Relaxed surfaces of PdCu3In2 (P-3m1)

Miller indices refer to the conventional cell with roughly a = 4.4 Å, c = 5.3 Å. A slab's termination, or an adsorbate's site, needn't be the most stable one. Unless it was free, the lattice is the bulk crystal's, which may come from another functional.

A (01-12) slab (12 Cu, 8 In and 4 Pd atoms), relaxed in RPBE with the first 12 atoms held:
24
Lattice="4.4875 0 0 0 9.5867 0 0 0 21.492" pbc="T T F"
In 0 4.867 9.445
Cu 2.244 0.007 9.536
Pd 2.244 3.151 9.609
Cu 0 7.944 9.609
Cu 2.244 6.294 9.681
In 0 1.435 9.772
In 2.244 8.018 11.72
Cu 0 3.158 11.811
Cu 2.244 1.508 11.883
Pd 0 6.302 11.883
In 2.244 4.586 12.047
Cu 0 9.445 11.956
In 2.244 1.739 7.03
In 2.244 7.85 7.248
Cu 0 3.345 7.284
Cu 0 6.307 7.258
Cu 2.244 4.885 7.483
Pd 0 9.583 7.458
Cu 0 4.568 14.009
Pd 2.244 9.456 14.034
In 0 1.603 14.244
Cu 2.244 3.145 14.234
Cu 2.244 6.108 14.208
In 0 7.713 14.462

A (01-12) slab (12 Cu, 8 In and 4 Pd atoms), relaxed in RPBE with the first 12 atoms held:
24
Lattice="4.4875 0 0 0 9.5867 0 0 0 21.492" pbc="T T F"
In 2.244 1.739 5.78
Cu 0 3.345 6.034
Cu 0 6.307 6.008
In 2.244 7.85 5.998
Cu 2.244 4.885 6.233
Pd 0 9.583 6.208
In 0 4.867 8.195
Cu 2.244 0.007 8.286
Pd 2.244 3.151 8.359
Cu 2.244 6.294 8.431
Cu 0 7.944 8.359
In 0 1.435 8.522
Cu 2.244 1.398 10.499
Pd 0 6.375 10.55
In 2.244 8.077 10.464
In 2.244 4.497 10.755
Cu 0 0.05 10.996
Cu 0 2.662 11.049
Cu 0 4.633 12.625
Cu 2.244 2.739 12.717
Cu 2.244 6.3 12.696
Pd 2.244 9.46 12.849
In 0 7.696 13.232
In 0 1.47 13.579

A (01-12) slab (24 Cu, 16 In and 8 Pd atoms), relaxed in RPBE with the first 24 atoms held:
48
Lattice="8.9749 0 0 0 9.5867 0 0 0 21.492" pbc="T T F"
In 2.244 1.739 5.78
In 6.731 1.739 5.78
Cu 0 3.345 6.034
Cu 4.487 3.345 6.034
Cu 0 6.307 6.008
Cu 4.487 6.307 6.008
In 2.244 7.85 5.998
In 6.731 7.85 5.998
Cu 2.244 4.885 6.233
Cu 6.731 4.885 6.233
Pd 0 9.583 6.208
Pd 4.487 9.583 6.208
In 0 4.867 8.195
In 4.487 4.867 8.195
Cu 2.244 0.007 8.286
Cu 6.731 0.007 8.286
Pd 2.244 3.151 8.359
Pd 6.731 3.151 8.359
Cu 2.244 6.294 8.431
Cu 6.731 6.294 8.431
Cu 0 7.944 8.359
Cu 4.487 7.944 8.359
In 0 1.435 8.522
In 4.487 1.435 8.522
Cu 2.238 1.385 10.507
Cu 6.729 1.46 10.533
Pd 0.041 6.384 10.514
Pd 4.44 6.364 10.523
In 6.721 8.047 10.501
In 2.249 8.114 10.454
In 6.735 4.584 10.73
In 2.232 4.506 10.793
Cu 8.949 0.045 11.003
Cu 4.507 0.064 11.015
Cu 0.009 2.685 11.017
Cu 4.469 2.704 10.987
Cu 0.022 4.611 12.649
Cu 2.236 2.705 12.712
Cu 4.457 4.594 12.654
Cu 2.241 6.437 12.661
Cu 6.74 2.946 12.797
Pd 6.727 9.566 12.816
Pd 2.247 9.399 12.869
Cu 6.724 5.757 13.149
In 4.637 7.609 13.197
In 8.817 7.602 13.194
In 4.49 1.511 13.539
In 8.974 1.483 13.552
